Relaxed structures: I-42d AgGaS2(110) on Cmcm Ta3N5(001)

2 cells of AgGaS2(110) on 4 of Ta3N5(001), with [1-10] along [100]; the film is strained by −0.7% and −4.5% in the plane and +2.4% along its normal. The learned potential PET-MAD placed the film on the substrate, for up to three pairs of terminations. DFT then relaxed up to 6 Å on each side of the interface, with the rest of the substrate held and the rest of the film rigid, and the same atoms of each slab alone.

The interface (22 Ag, 22 Ga, 100 N, 44 S and 60 Ta atoms), relaxed in r2SCAN+rVV10:
248
Lattice="-7.7481 0 0 0 -10.2404 0 0 0 60.48" pbc="T T F"
N -5.814 -8.221 6.514
N -1.94 -8.221 6.514
N -3.877 -3.101 6.514
N -0.003 -3.101 6.514
Ta -3.877 -8.779 6.78
Ta -0.003 -8.779 6.78
Ta -5.814 -3.659 6.78
Ta -1.94 -3.659 6.78
N -5.813 -5.424 7.237
N -1.939 -5.424 7.237
N -3.876 -0.303 7.237
N -0.002 -0.303 7.237
Ta -5.812 -7 8.34
Ta -1.938 -7 8.34
Ta -3.875 -1.879 8.34
Ta -0.001 -1.879 8.34
N -3.875 -7.733 8.449
N -0.001 -7.733 8.449
N -5.812 -2.613 8.449
N -1.938 -2.613 8.449
N -5.809 -5.583 9.847
N -1.935 -5.583 9.847
N -7.746 -0.463 9.847
N -3.873 -0.463 9.847
N -5.812 -8.254 10.251
N -1.938 -8.254 10.251
N -3.875 -3.133 10.251
N -0.001 -3.133 10.251
Ta -7.745 -8.86 10.449
Ta -3.872 -8.86 10.449
Ta -5.809 -3.74 10.449
Ta -1.935 -3.74 10.449
Ta -5.811 -6.489 11.661
Ta -1.937 -6.489 11.661
Ta -3.874 -1.369 11.661
Ta 0 -1.369 11.661
N -3.874 -7.083 11.801
N 0 -7.083 11.801
N -5.811 -1.963 11.801
N -1.937 -1.963 11.801
N -3.874 -9.759 12.269
N 0 -9.759 12.269
N -5.811 -4.639 12.269
N -1.937 -4.639 12.269
Ta -3.874 -8.224 13.613
Ta 0 -8.224 13.613
N -5.811 -7.547 13.613
N -1.937 -7.547 13.613
Ta -5.811 -3.104 13.613
Ta -1.937 -3.104 13.613
N -3.874 -2.426 13.613
N 0 -2.426 13.613
N -3.874 -9.759 14.957
N 0 -9.759 14.957
N -5.811 -4.639 14.957
N -1.937 -4.639 14.957
N -3.874 -7.083 15.424
N 0 -7.083 15.424
N -5.811 -1.963 15.424
N -1.937 -1.963 15.424
Ta -5.811 -6.489 15.564
Ta -1.937 -6.489 15.564
Ta -3.874 -1.369 15.564
Ta 0 -1.369 15.564
Ta -3.874 -8.872 16.797
Ta 0 -8.872 16.797
Ta -5.811 -3.752 16.797
Ta -1.937 -3.752 16.797
N -5.811 -8.278 16.937
N -1.937 -8.278 16.937
N -3.874 -3.158 16.937
N 0 -3.158 16.937
N -5.811 -5.602 17.405
N -1.937 -5.602 17.405
N -3.874 -0.482 17.405
N 0 -0.482 17.405
N -3.874 -7.814 18.749
N 0 -7.814 18.749
Ta -5.811 -7.136 18.749
Ta -1.937 -7.136 18.749
N -5.811 -2.694 18.749
N -1.937 -2.694 18.749
Ta -3.874 -2.016 18.749
Ta 0 -2.016 18.749
N -5.811 -5.602 20.093
N -1.937 -5.602 20.093
N -3.874 -0.482 20.093
N 0 -0.482 20.093
N -5.811 -8.278 20.56
N -1.937 -8.278 20.56
N -3.874 -3.158 20.56
N 0 -3.158 20.56
Ta -3.874 -8.872 20.7
Ta 0 -8.872 20.7
Ta -5.811 -3.752 20.7
Ta -1.937 -3.752 20.7
Ta -5.811 -6.489 21.933
Ta -1.937 -6.489 21.933
Ta -3.874 -1.369 21.933
Ta 0 -1.369 21.933
N -3.874 -7.083 22.073
N 0 -7.083 22.073
N -5.811 -1.963 22.073
N -1.937 -1.963 22.073
N -3.874 -9.759 22.541
N 0 -9.759 22.541
N -5.811 -4.639 22.541
N -1.937 -4.639 22.541
Ta -3.874 -8.224 23.885
Ta 0 -8.224 23.885
N -5.811 -7.547 23.885
N -1.937 -7.547 23.885
Ta -5.811 -3.104 23.885
Ta -1.937 -3.104 23.885
N -3.874 -2.426 23.885
N 0 -2.426 23.885
N -3.874 -9.759 25.229
N 0 -9.759 25.229
N -5.811 -4.639 25.229
N -1.937 -4.639 25.229
N -3.874 -7.083 25.696
N 0 -7.083 25.696
N -5.811 -1.963 25.696
N -1.937 -1.963 25.696
Ta -5.811 -6.489 25.836
Ta -1.937 -6.489 25.836
Ta -3.874 -1.369 25.836
Ta 0 -1.369 25.836
Ta -3.846 -8.87 27.041
Ta -5.823 -3.729 27.043
Ta -1.956 -3.744 27.042
Ta -7.741 -8.861 27.051
N -5.788 -8.252 27.203
N -1.914 -8.29 27.172
N -3.897 -3.167 27.171
N -0.021 -3.132 27.2
N -5.813 -5.57 27.724
N -1.914 -5.591 27.677
N -7.729 -0.451 27.733
N -3.895 -0.473 27.671
N -1.991 -2.649 28.94
N -7.684 -7.785 28.979
N -3.83 -7.8 28.956
Ta -5.75 -7.109 29.033
N -5.865 -2.689 28.976
Ta -1.897 -7.101 29.091
Ta -3.923 -2 29.074
Ta -0.06 -2.01 29.074
N -2.011 -5.777 30.504
N -0.075 -3.446 30.547
N -3.879 -0.62 30.471
Ta -3.797 -9.012 30.642
N -1.857 -8.584 30.557
N -5.764 -5.758 30.628
Ta -2.011 -3.906 30.611
N -3.957 -3.408 30.588
Ta -7.709 -8.985 30.654
N -5.722 -8.44 30.68
Ta -5.863 -3.858 30.675
N -0.053 -0.675 30.686
Ga -5.662 -6.857 32.215
Ga -0.418 -1.491 32.385
Ag -4.034 -1.166 32.598
Ag -1.784 -6.077 32.715
S -7.591 -7.843 32.818
S -2.104 -2.92 32.819
S -3.606 -7.963 32.873
S -6.223 -2.655 32.9
S -5.072 -5.554 34.254
S -0.973 -0.27 34.376
Ga -2.783 -9.197 34.689
Ga -6.636 -4.056 34.715
Ag -6.669 -9.155 34.867
S -0.802 -5.254 34.932
Ag -3.137 -4.226 34.909
S -4.6 -0.276 34.891
S -2.608 -7.926 36.562
Ag -4.597 -6.379 36.625
S -6.538 -2.807 36.605
Ag -0.811 -1.297 36.665
Ga -0.787 -6.587 36.753
Ga -4.705 -1.507 36.787
S -2.857 -2.785 36.934
S -6.676 -7.842 36.98
S -0.942 -5.371 38.667
S -4.816 -0.25 38.667
Ga -6.627 -9.153 38.83
Ag -2.758 -9.081 38.831
Ag -6.632 -3.961 38.831
Ga -2.753 -4.033 38.83
S -4.568 -5.364 38.999
S -0.695 -0.244 38.999
S -6.505 -7.927 40.74
S -2.631 -2.807 40.74
Ga -4.693 -6.591 40.908
Ag -0.82 -6.525 40.912
Ga -0.819 -1.471 40.908
Ag -4.694 -1.405 40.912
S -2.881 -7.927 41.073
S -6.755 -2.807 41.073
S -4.816 -5.371 42.821
S -0.942 -0.25 42.821
Ga -2.753 -9.153 42.983
Ag -6.632 -9.081 42.984
Ga -6.627 -4.033 42.983
Ag -2.758 -3.961 42.984
S -0.695 -5.364 43.153
S -4.568 -0.244 43.153
S -2.631 -7.927 44.894
S -6.505 -2.807 44.894
Ga -0.819 -6.591 45.061
Ag -4.694 -6.525 45.066
Ga -4.693 -1.471 45.061
Ag -0.82 -1.405 45.066
S -6.755 -7.927 45.227
S -2.881 -2.807 45.227
S -0.942 -5.371 46.974
S -4.816 -0.25 46.974
Ga -6.627 -9.153 47.137
Ag -2.758 -9.081 47.138
Ag -6.632 -3.961 47.138
Ga -2.753 -4.033 47.137
S -4.568 -5.364 47.306
S -0.695 -0.244 47.306
S -6.468 -8.007 49.12
Ag -0.779 -6.593 49.14
S -2.594 -2.886 49.12
Ag -4.653 -1.473 49.14
Ga -4.68 -6.623 49.189
Ga -0.806 -1.503 49.189
S -2.874 -7.955 49.381
S -6.748 -2.835 49.381
S -4.749 -5.278 51.022
S -0.875 -0.158 51.022
Ga -2.799 -9.227 51.285
Ga -6.673 -4.106 51.285
S -0.797 -5.393 51.385
S -4.671 -0.273 51.385
Ag -6.659 -8.921 51.696
Ag -2.785 -3.801 51.696
Ga -0.667 -7.076 52.863
Ag -4.786 -6.905 52.873
Ga -4.541 -1.956 52.863
Ag -0.912 -1.785 52.873
S -2.608 -8.106 53.238
S -6.482 -2.986 53.238
S -6.741 -7.826 53.98
S -2.867 -2.706 53.98

The strained slab of I-42d AgGaS2(110) alone (22 Ag, 22 Ga and 44 S atoms), relaxed in r2SCAN+rVV10:
88
Lattice="-7.7481 0 0 0 -10.2404 0 0 0 35.84" pbc="T T F"
S -6.509 -7.832 6.93
S -2.635 -2.711 6.929
S -2.89 -8.114 7.668
S -6.764 -2.994 7.668
Ga -4.833 -7.074 8.046
Ga -0.959 -1.954 8.045
Ag -0.714 -6.927 8.053
Ag -4.588 -1.807 8.052
Ag -6.575 -8.946 9.188
Ag -2.701 -3.826 9.187
S -4.692 -5.392 9.527
S -0.818 -0.272 9.527
Ga -2.694 -9.227 9.628
Ga -6.568 -4.107 9.628
S -0.739 -5.293 9.889
S -4.613 -0.173 9.889
S -2.627 -7.963 11.526
S -6.501 -2.842 11.526
Ga -0.814 -6.641 11.726
Ga -4.688 -1.521 11.726
S -6.784 -8.039 11.783
Ag -4.739 -6.614 11.771
S -2.91 -2.919 11.783
Ag -0.866 -1.494 11.771
S -0.924 -5.392 13.608
S -4.798 -0.271 13.608
Ga -6.609 -9.174 13.771
Ag -2.74 -9.102 13.772
Ga -2.735 -4.054 13.771
Ag -6.614 -3.982 13.772
S -4.551 -5.385 13.94
S -0.677 -0.265 13.94
S -6.487 -7.948 15.681
S -2.613 -2.828 15.681
Ga -4.675 -6.612 15.848
Ga -0.801 -1.492 15.848
Ag -0.802 -6.546 15.853
Ag -4.676 -1.426 15.853
S -2.863 -7.948 16.014
S -6.737 -2.828 16.014
S -4.798 -5.392 17.761
S -0.924 -0.271 17.761
Ga -2.735 -9.174 17.924
Ag -6.614 -9.102 17.925
Ga -6.609 -4.054 17.924
Ag -2.74 -3.982 17.925
S -0.677 -5.385 18.093
S -4.551 -0.265 18.093
S -2.613 -7.948 19.834
S -6.487 -2.828 19.834
Ga -0.801 -6.612 20.002
Ag -4.676 -6.546 20.006
Ga -4.675 -1.492 20.002
Ag -0.802 -1.426 20.006
S -6.737 -7.948 20.167
S -2.863 -2.828 20.167
S -0.924 -5.392 21.915
S -4.798 -0.271 21.915
Ga -6.609 -9.174 22.077
Ag -2.74 -9.102 22.078
Ga -2.735 -4.054 22.077
Ag -6.614 -3.982 22.078
S -4.551 -5.385 22.246
S -0.677 -0.265 22.246
S -6.45 -8.028 24.061
Ga -4.662 -6.645 24.13
Ag -0.761 -6.614 24.081
S -2.576 -2.907 24.061
Ag -4.635 -1.494 24.081
Ga -0.788 -1.524 24.13
S -2.856 -7.976 24.321
S -6.73 -2.856 24.321
S -4.731 -5.299 25.963
S -0.857 -0.179 25.963
Ga -2.781 -9.248 26.225
Ga -6.655 -4.128 26.225
S -0.779 -5.414 26.325
S -4.653 -0.294 26.325
Ag -6.641 -8.942 26.636
Ag -2.767 -3.822 26.636
Ga -0.649 -7.097 27.804
Ag -4.769 -6.926 27.813
Ga -4.523 -1.977 27.804
Ag -0.894 -1.806 27.813
S -2.59 -8.127 28.179
S -6.464 -3.007 28.179
S -6.723 -7.847 28.921
S -2.849 -2.727 28.921
